Relaxed surfaces of Sc4CoRu3 (I4/mmm)

Miller indices refer to the conventional cell with roughly a = 4.5 Å, c = 12.7 Å. A slab's termination, or an adsorbate's site, needn't be the most stable one. Unless it was free, the lattice is the bulk crystal's, which may come from another functional.

A (107) slab with Ru3Sc10 beyond the crystal's formula (Co5Ru18Sc30, net moment 2 μB), relaxed in r2SCAN:
53
Lattice="4.4975 0 0 -2.2488 17.013 0 0 0 28.8316" pbc="T T F"
Sc 0 14.007 7.707
Sc 2.249 11.633 8.334
Ru 2.249 14.121 9.015
Sc 0 9.451 9.197
Sc 2.249 16.627 9.629
Ru 0 12.062 9.676
Sc 2.249 7.304 10.035
Ru 2.249 9.936 10.493
Sc 0 14.612 10.627
Sc 0 5.151 10.874
Co 2.249 0.204 11.148
Ru 0 7.824 11.334
Sc 2.249 12.568 11.34
Sc 2.249 2.939 11.658
Ru 2.249 15.268 11.922
Ru 2.249 5.709 12.142
Sc 0 10.51 12.122
Sc 0 0.887 12.552
Co 0 13.154 12.819
Sc 2.249 8.437 12.927
Ru 0 3.648 13.018
Sc 0 15.851 13.451
Ru 2.249 11.092 13.613
Sc 0 6.355 13.729
Ru 2.249 1.562 13.923
Sc 2.249 13.766 14.302
Co 0 9.016 14.416
Sc 2.249 4.266 14.53
Ru 2.249 16.47 14.908
Sc 0 11.677 15.102
Ru 2.249 6.94 15.218
Sc 0 2.181 15.38
Ru 0 14.384 15.813
Sc 2.249 9.595 15.905
Co 0 4.878 16.013
Sc 2.249 0.132 16.28
Sc 0 7.522 16.709
Ru 2.249 12.323 16.69
Ru 2.249 2.764 16.909
Sc 2.249 15.094 17.174
Sc 2.249 5.464 17.491
Ru 0 10.208 17.498
Co 0 0.816 17.684
Sc 0 12.882 17.957
Sc 0 3.42 18.205
Ru 2.249 8.096 18.339
Sc 2.249 10.728 18.797
Sc 2.249 1.405 19.203
Ru 0 5.97 19.155
Sc 0 8.581 19.634
Ru 2.249 3.911 19.816
Sc 2.249 6.399 20.498
Sc 0 4.025 21.125

A (107) slab with RuSc8 beyond the crystal's formula (Co5Ru16Sc28, net moment 1 μB), relaxed in r2SCAN:
49
Lattice="4.4975 0 0 -2.2488 17.013 0 0 0 27.1363" pbc="T T F"
Sc 2.249 16.048 7.73
Sc 0 13.691 8.346
Sc 0 4.215 9.018
Ru 0 16.182 9.041
Sc 2.249 11.499 9.181
Sc 2.249 1.786 9.554
Ru 2.249 14.148 9.681
Sc 0 9.306 10
Co 2.249 4.341 10.314
Ru 0 12.002 10.472
Sc 2.249 16.802 10.62
Sc 2.249 7.004 10.76
Ru 0 2.458 10.981
Ru 2.249 9.864 11.265
Sc 0 14.675 11.323
Sc 0 5.079 11.792
Co 2.249 0.37 11.926
Sc 2.249 12.593 12.081
Ru 0 7.806 12.161
Sc 2.249 2.974 12.525
Ru 2.249 15.274 12.801
Sc 0 10.5 12.851
Ru 2.249 5.737 13.085
Sc 0 0.951 13.51
Sc 2.249 8.405 13.627
Co 0 13.184 13.568
Ru 0 3.619 14.051
Ru 2.249 11.095 14.335
Sc 0 15.869 14.285
Sc 0 6.382 14.611
Ru 2.249 1.55 14.975
Sc 2.249 13.775 15.055
Co 0 8.986 15.21
Sc 2.249 4.277 15.344
Sc 0 11.694 15.813
Ru 2.249 16.505 15.872
Ru 2.249 6.897 16.155
Sc 0 2.352 16.376
Sc 2.249 9.567 16.517
Ru 0 14.367 16.664
Co 0 5.015 16.822
Sc 2.249 0.05 17.136
Ru 2.249 12.22 17.455
Sc 0 7.57 17.582
Sc 2.249 14.87 17.955
Sc 2.249 5.141 18.118
Ru 0 10.187 18.095
Sc 0 12.677 18.79
Sc 2.249 10.321 19.406

A (107) slab with CoSc8 beyond the crystal's formula (Co6Ru15Sc28), relaxed in r2SCAN:
49
Lattice="4.4975 0 0 -2.2488 17.013 0 0 0 26.3349" pbc="T T F"
Sc 2.249 4.71 7.797
Sc 0 12.071 8.128
Sc 0 2.368 8.363
Sc 2.249 9.706 8.792
Co 0 4.765 9.113
Sc 2.249 0.17 9.234
Ru 2.249 12.258 9.425
Sc 0 7.396 9.593
Ru 2.249 2.801 9.672
Sc 2.249 14.902 9.959
Ru 0 10.225 10.08
Co 0 0.672 10.499
Sc 2.249 5.466 10.601
Ru 2.249 8.164 10.993
Sc 0 12.919 10.979
Sc 0 3.355 11.308
Ru 0 15.622 11.361
Sc 2.249 10.803 11.708
Ru 0 6.089 11.923
Sc 2.249 1.283 12.098
Co 2.249 13.556 12.287
Sc 0 8.726 12.487
Ru 2.249 3.987 12.788
Sc 2.249 16.197 12.87
Ru 0 11.441 13.167
Ru 0 1.882 13.548
Sc 2.249 6.684 13.466
Sc 0 14.155 13.848
Co 2.249 9.325 14.048
Sc 0 4.585 14.238
Ru 0 16.792 14.412
Sc 2.249 12.078 14.627
Sc 2.249 2.513 15.028
Ru 0 7.259 14.975
Ru 2.249 14.717 15.343
Sc 0 9.963 15.356
Sc 0 0.402 15.735
Co 2.249 5.196 15.837
Ru 0 12.656 16.255
Sc 2.249 7.98 16.377
Ru 0 3.068 16.664
Sc 0 15.485 16.743
Ru 2.249 10.623 16.911
Sc 0 5.699 17.101
Co 2.249 1.103 17.223
Sc 2.249 13.175 17.543
Sc 2.249 3.501 17.973
Sc 0 10.81 18.207
Sc 0 1.159 18.539

A (107) slab with CoRu2Sc10 beyond the crystal's formula (Co6Ru17Sc30), relaxed in r2SCAN:
53
Lattice="4.4975 0 0 -2.2488 17.013 0 0 0 27.1405" pbc="T T F"
Sc 2.249 1.048 7.673
Sc 0 8.413 8.179
Sc 2.249 15.699 8.337
Sc 2.249 6.083 8.783
Ru 0 1.196 8.96
Sc 0 13.5 9.209
Co 2.249 8.53 9.49
Sc 0 3.815 9.573
Ru 0 16.181 9.663
Sc 2.249 11.209 9.973
Ru 0 6.58 10.062
Ru 2.249 14.047 10.462
Sc 2.249 1.813 10.556
Co 2.249 4.527 10.979
Sc 0 9.255 10.958
Sc 2.249 16.742 11.299
Ru 0 11.988 11.365
Sc 2.249 7.173 11.707
Ru 0 2.439 11.881
Sc 0 14.675 12.079
Ru 2.249 9.903 12.281
Sc 0 5.099 12.488
Co 2.249 0.335 12.768
Sc 2.249 12.586 12.867
Ru 0 7.805 13.17
Sc 2.249 3.029 13.378
Ru 2.249 15.27 13.571
Sc 0 10.497 13.763
Ru 2.249 5.721 13.971
Sc 0 0.94 14.275
Co 0 13.192 14.373
Sc 2.249 8.428 14.653
Ru 0 3.624 14.86
Sc 0 15.864 15.063
Ru 2.249 11.087 15.26
Sc 0 6.353 15.434
Ru 2.249 1.538 15.776
Sc 2.249 13.797 15.843
Sc 2.249 4.272 16.183
Co 0 8.999 16.162
Sc 0 11.713 16.585
Ru 2.249 16.492 16.679
Ru 2.249 6.946 17.079
Sc 0 2.318 17.168
Ru 0 14.358 17.478
Sc 2.249 9.711 17.568
Co 0 4.996 17.652
Sc 2.249 0.027 17.932
Ru 2.249 12.33 18.181
Sc 0 7.443 18.359
Sc 2.249 14.841 18.804
Sc 2.249 5.113 18.963
Sc 0 12.477 19.468

A (107) slab with Ru7Sc14 beyond the crystal's formula (Co4Ru19Sc30), relaxed in r2SCAN:
53
Lattice="4.4975 0 0 -2.2488 17.013 0 0 0 28.8274" pbc="T T F"
Sc 2.249 11.959 7.754
Sc 0 9.592 8.355
Ru 0 12.087 9.085
Sc 2.249 7.4 9.198
Sc 0 14.627 9.61
Ru 2.249 10.01 9.695
Sc 0 5.237 10.018
Ru 0 7.875 10.504
Sc 2.249 12.588 10.651
Sc 2.249 3.076 10.851
Ru 2.249 15.151 11.076
Ru 2.249 5.748 11.314
Sc 0 10.498 11.357
Sc 0 0.823 11.6
Co 0 13.184 11.976
Ru 0 3.63 12.122
Sc 2.249 8.433 12.132
Sc 0 15.81 12.541
Ru 2.249 11.074 12.833
Sc 0 6.353 12.915
Ru 2.249 1.548 12.973
Sc 2.249 13.771 13.477
Co 0 9.012 13.624
Sc 2.249 4.27 13.711
Ru 2.249 16.494 13.929
Ru 2.249 6.934 14.414
Sc 0 11.697 14.35
Sc 0 2.17 14.478
Ru 0 14.387 14.899
Sc 2.249 9.597 15.117
Co 0 4.854 15.204
Sc 2.249 0.096 15.352
Sc 0 7.513 15.913
Ru 2.249 12.319 15.855
Ru 2.249 2.793 15.995
Sc 2.249 15.071 16.288
Sc 2.249 5.434 16.696
Ru 0 10.237 16.706
Co 0 0.683 16.852
Sc 0 13.044 17.229
Sc 0 3.369 17.472
Ru 2.249 8.119 17.514
Ru 0 15.729 17.753
Sc 2.249 10.792 17.977
Sc 2.249 1.278 18.178
Ru 0 5.992 18.324
Sc 0 8.63 18.809
Ru 2.249 3.857 19.134
Sc 2.249 16.253 19.219
Sc 2.249 6.467 19.63
Ru 0 1.779 19.744
Sc 0 4.275 20.473
Sc 2.249 1.907 21.075

A (107) slab with Co3Ru2Sc12 beyond the crystal's formula (Co7Ru14Sc28, net moment 1.3 μB), relaxed in r2SCAN:
49
Lattice="4.4975 0 0 -2.2488 17.013 0 0 0 28.0261" pbc="T T F"
Sc 2.249 0.691 7.893
Sc 2.249 15.362 8.422
Co 0 0.756 9.213
Sc 0 13.156 9.226
Sc 0 3.312 9.743
Ru 0 15.749 9.741
Sc 2.249 10.975 10.002
Co 2.249 13.594 10.523
Sc 2.249 1.321 10.726
Sc 0 8.806 10.839
Ru 2.249 3.922 11.194
Ru 0 11.457 11.281
Sc 2.249 16.239 11.395
Sc 2.249 6.516 11.581
Ru 0 1.926 12.046
Co 2.249 9.347 12.101
Sc 0 14.165 12.154
Sc 0 4.543 12.61
Sc 2.249 12.077 12.903
Ru 0 16.831 12.886
Ru 0 7.261 12.965
Sc 2.249 2.494 13.585
Ru 2.249 14.739 13.635
Sc 0 9.982 13.681
Co 2.249 5.187 14.013
Sc 0 0.393 14.345
Sc 2.249 7.881 14.441
Ru 0 12.649 14.391
Ru 0 3.114 15.061
Ru 2.249 10.557 15.14
Sc 0 15.311 15.123
Sc 0 5.832 15.417
Co 2.249 1.028 15.925
Sc 2.249 13.223 15.872
Ru 0 8.449 15.98
Sc 2.249 3.859 16.445
Sc 0 11.149 16.631
Ru 2.249 15.931 16.745
Ru 2.249 6.453 16.832
Sc 0 1.569 17.187
Sc 2.249 9.054 17.3
Co 0 13.794 17.503
Sc 0 16.413 18.024
Sc 0 7.062 18.283
Ru 2.249 11.639 18.285
Co 0 9.619 18.813
Sc 2.249 14.232 18.8
Sc 0 12.026 19.604
Sc 2.249 9.684 20.134

A (107) slab with Ru5Sc12 beyond the crystal's formula (Co4Ru17Sc28), relaxed in r2SCAN:
49
Lattice="4.4975 0 0 -2.2488 17.013 0 0 0 27.1405" pbc="T T F"
Sc 2.249 1.151 7.709
Sc 2.249 15.792 8.331
Sc 2.249 6.28 8.928
Ru 0 1.246 9.009
Sc 0 13.599 9.173
Sc 0 3.825 9.565
Ru 0 16.243 9.678
Sc 2.249 11.415 9.997
Ru 0 6.407 10.187
Ru 2.249 14.096 10.46
Sc 2.249 1.839 10.624
Sc 0 9.122 10.737
Co 2.249 4.525 11.035
Ru 0 11.965 11.268
Sc 2.249 16.766 11.326
Sc 2.249 7.158 11.784
Ru 0 2.446 11.941
Ru 2.249 9.888 12.135
Sc 0 14.689 12.075
Sc 0 5.052 12.552
Co 2.249 0.344 12.811
Sc 2.249 12.593 12.853
Ru 0 7.825 13.084
Sc 2.249 3.038 13.521
Sc 0 10.489 13.619
Ru 2.249 15.27 13.57
Ru 2.249 5.701 14.057
Sc 0 0.933 14.287
Co 0 13.182 14.33
Sc 2.249 8.474 14.588
Ru 0 3.639 15.005
Sc 0 15.85 15.065
Ru 2.249 11.08 15.2
Sc 0 6.369 15.356
Sc 2.249 13.773 15.814
Ru 2.249 1.561 15.873
Co 0 9.001 16.105
Sc 2.249 4.404 16.404
Sc 0 11.687 16.516
Ru 2.249 16.443 16.681
Ru 2.249 7.119 16.954
Sc 0 2.112 17.143
Ru 0 14.296 17.462
Sc 2.249 9.701 17.575
Sc 0 16.94 17.968
Ru 2.249 12.28 18.131
Sc 0 7.247 18.213
Sc 2.249 14.747 18.81
Sc 0 12.376 19.432

A (107) slab with Ru3Sc10 beyond the crystal's formula (Co5Ru18Sc30, net moment 0.2 μB), relaxed in r2SCAN:
53
Lattice="4.4975 0 0 -2.2488 17.013 0 0 0 27.1363" pbc="T T F"
Sc 2.249 15.982 7.696
Sc 2.249 6.342 8.054
Sc 0 13.628 8.335
Sc 0 3.995 8.776
Ru 0 16.14 9.006
Sc 2.249 11.44 9.198
Ru 0 6.462 9.349
Sc 2.249 1.733 9.563
Ru 2.249 14.103 9.66
Sc 0 9.172 9.955
Co 2.249 4.499 10.084
Ru 0 11.972 10.466
Sc 2.249 16.755 10.572
Ru 0 2.436 10.949
Sc 2.249 7.165 10.937
Ru 2.249 9.9 11.345
Sc 0 14.648 11.301
Sc 0 5.091 11.71
Co 2.249 0.363 11.895
Sc 2.249 12.582 12.082
Ru 0 7.825 12.278
Sc 2.249 3.021 12.484
Ru 2.249 15.257 12.765
Sc 0 10.499 12.856
Ru 2.249 5.716 13.149
Sc 0 0.941 13.393
Co 0 13.184 13.568
Sc 2.249 8.415 13.743
Ru 0 3.64 13.987
Sc 0 15.87 14.281
Ru 2.249 11.112 14.372
Sc 0 6.334 14.652
Ru 2.249 1.531 14.858
Sc 2.249 13.787 15.055
Co 0 8.993 15.241
Sc 2.249 4.265 15.426
Sc 0 11.721 15.835
Ru 2.249 16.469 15.791
Sc 0 2.191 16.2
Ru 2.249 6.919 16.188
Sc 2.249 9.614 16.564
Ru 0 14.397 16.67
Co 0 4.857 17.053
Sc 2.249 0.184 17.181
Ru 2.249 12.266 17.477
Sc 0 7.623 17.574
Ru 2.249 2.894 17.787
Sc 2.249 14.929 17.938
Ru 0 10.229 18.13
Sc 2.249 5.361 18.361
Sc 0 12.741 18.801
Sc 0 3.014 19.082
Sc 2.249 10.387 19.44

A (107) slab with Co2RuSc10 beyond the crystal's formula (Co7Ru16Sc30, net moment 0.7 μB), relaxed in r2SCAN:
53
Lattice="4.4975 0 0 -2.2488 17.013 0 0 0 28.0261" pbc="T T F"
Sc 2.249 4.718 7.808
Sc 0 2.388 8.409
Sc 2.249 9.955 8.941
Co 0 4.797 9.127
Sc 2.249 0.203 9.264
Sc 0 7.442 9.572
Ru 2.249 2.823 9.715
Sc 2.249 15.034 10.072
Ru 0 10.126 10.184
Co 0 0.687 10.544
Sc 2.249 5.473 10.607
Sc 0 12.779 10.789
Ru 2.249 8.182 10.987
Ru 0 15.581 11.322
Sc 0 3.372 11.358
Sc 2.249 10.822 11.774
Ru 0 6.09 11.927
Sc 2.249 1.298 12.147
Co 2.249 13.543 12.217
Sc 0 8.728 12.528
Ru 2.249 3.983 12.82
Sc 2.249 16.23 12.932
Ru 0 11.452 13.103
Sc 2.249 6.652 13.433
Ru 0 1.893 13.617
Sc 0 14.123 13.713
Co 2.249 9.356 14.013
Sc 0 4.588 14.313
Ru 0 16.818 14.409
Sc 2.249 12.06 14.593
Ru 0 7.259 14.923
Sc 2.249 2.482 15.094
Ru 2.249 14.728 15.206
Sc 0 9.984 15.498
Co 2.249 5.169 15.809
Sc 0 0.401 15.879
Ru 0 12.622 16.099
Sc 2.249 7.89 16.252
Ru 0 3.131 16.704
Sc 0 15.34 16.669
Ru 2.249 10.53 17.039
Sc 0 5.933 17.237
Sc 2.249 13.238 17.419
Co 2.249 1.012 17.482
Ru 0 8.586 17.842
Sc 2.249 3.678 17.954
Ru 2.249 15.888 18.311
Sc 0 11.269 18.454
Sc 0 1.495 18.762
Co 0 13.914 18.899
Sc 2.249 8.757 19.086
Sc 0 16.323 19.617
Sc 2.249 13.994 20.218
